Relaxed structures from a DFT study of the aqueous cleavage of the Si-N bond of Si(OH)3-NHSi(OH)3 (a cluster model of silicon nitride) by H3PO4; 3 further explicit waters

They can include metastable forms and fragments. Learned potentials proposed many of the starting structures.

The reactants' complex (16 H, 1 N, 13 O, 1 P and 2 Si atoms, singlet), relaxed in B3LYP-D4 in a continuum of water:
33
pbc="F F F"
O -1.293 -0.953 0.101
Si -1.981 0.45 0.508
O -1.835 0.676 2.099
O -3.501 0.69 0.005
N -1.118 1.766 -0.408
Si 0.634 2.201 -0.119
O 1.51 0.997 -0.73
O 0.73 3.568 -0.982
O 0.863 2.462 1.458
O 2.288 -0.875 0.946
P 1.405 -1.104 2.144
O 0.32 -2.234 1.843
O 2.318 -1.794 3.253
O 0.71 0.123 2.69
O 2.09 -2.334 -1.367
O -0.356 -1.63 -2.212
O -1.046 0.924 -3.033
H -0.996 -1.217 -0.832
H -0.951 0.435 2.489
H -4.235 0.152 0.339
H -1.679 2.628 -0.324
H 1.844 0.277 -0.117
H 1.559 4.069 -1.034
H 0.913 1.649 2.037
H 2.184 -1.898 -0.485
H -0.365 -1.903 1.204
H 1.896 -1.896 4.123
H 0.565 -1.926 -1.961
H 2.171 -3.284 -1.192
H -0.783 -2.393 -2.63
H -0.778 -0.013 -2.888
H -1.179 1.509 -1.441
H -1.904 0.879 -3.483

The products' complex (16 H, 1 N, 13 O, 1 P and 2 Si atoms, singlet), relaxed in B3LYP-D4 in a continuum of water:
33
pbc="F F F"
O -1.564 1.45 -0.195
Si -0.658 2.188 0.911
O -0.471 1.444 2.328
O -1.236 3.693 1.078
N 1.001 2.318 0.184
Si -0.981 -2.245 -0.811
O -0.668 -1.738 -2.313
O -1.549 -3.771 -0.806
O -2.01 -1.187 -0.099
O 1.904 -0.326 0.157
P 1.313 -1.413 1.012
O 0.552 -0.984 2.235
O 2.438 -2.422 1.521
O 0.393 -2.346 0.099
O -2.093 -1.675 2.501
O 0.924 2.633 -2.625
O 1.422 -0.08 -2.484
H -1.739 0.471 -0.17
H -0.066 0.527 2.347
H -0.842 4.309 1.715
H 1.462 1.376 0.207
H 0.087 -1.103 -2.46
H -2.364 -3.98 -1.286
H -2.189 -1.346 0.876
H -1.132 -1.465 2.578
H 0.972 2.596 -0.827
H 1.077 1.662 -2.707
H 1.617 2.975 0.678
H -2.544 -1.003 3.034
H 1.715 -0.185 -1.54
H 0.02 2.775 -2.944
H 3.067 -2.709 0.836
H 2.141 -0.439 -3.027

An intermediate (16 H, 1 N, 13 O, 1 P and 2 Si atoms, singlet), relaxed in B3LYP-D4 in a continuum of water:
33
pbc="F F F"
O -1.237 1.548 2.522
Si -1.919 1.465 1.05
O -1.322 2.472 -0.069
O -3.505 1.796 1.236
N -1.698 -0.211 0.469
Si 0.042 -1.18 0.883
O -0.491 -2.242 -0.294
O 1.516 -2.003 1.226
O -0.526 -1.143 2.456
O 1.951 0.096 -1.837
P 1.756 1 -0.575
O 1.178 2.347 -0.851
O 3.165 1.127 0.075
O 0.823 0.226 0.41
O -0.234 -0.803 -2.796
O 4.008 -1.072 1.054
O -1.883 1.375 -2.698
H -0.887 0.693 2.852
H -0.35 2.473 -0.323
H -4.046 2.008 0.46
H -2.447 -0.816 0.824
H 0.11 -2.986 -0.456
H 1.445 -2.906 1.567
H 0.082 -1.519 3.11
H 1.081 -0.247 -2.281
H -1.818 -0.227 -0.55
H 3.571 0.253 0.443
H -0.488 -1.42 -2.081
H -0.885 -0.057 -2.748
H 3.114 -1.507 1.133
H 4.502 -1.604 0.41
H -2.835 1.202 -2.765
H -1.773 1.862 -1.857
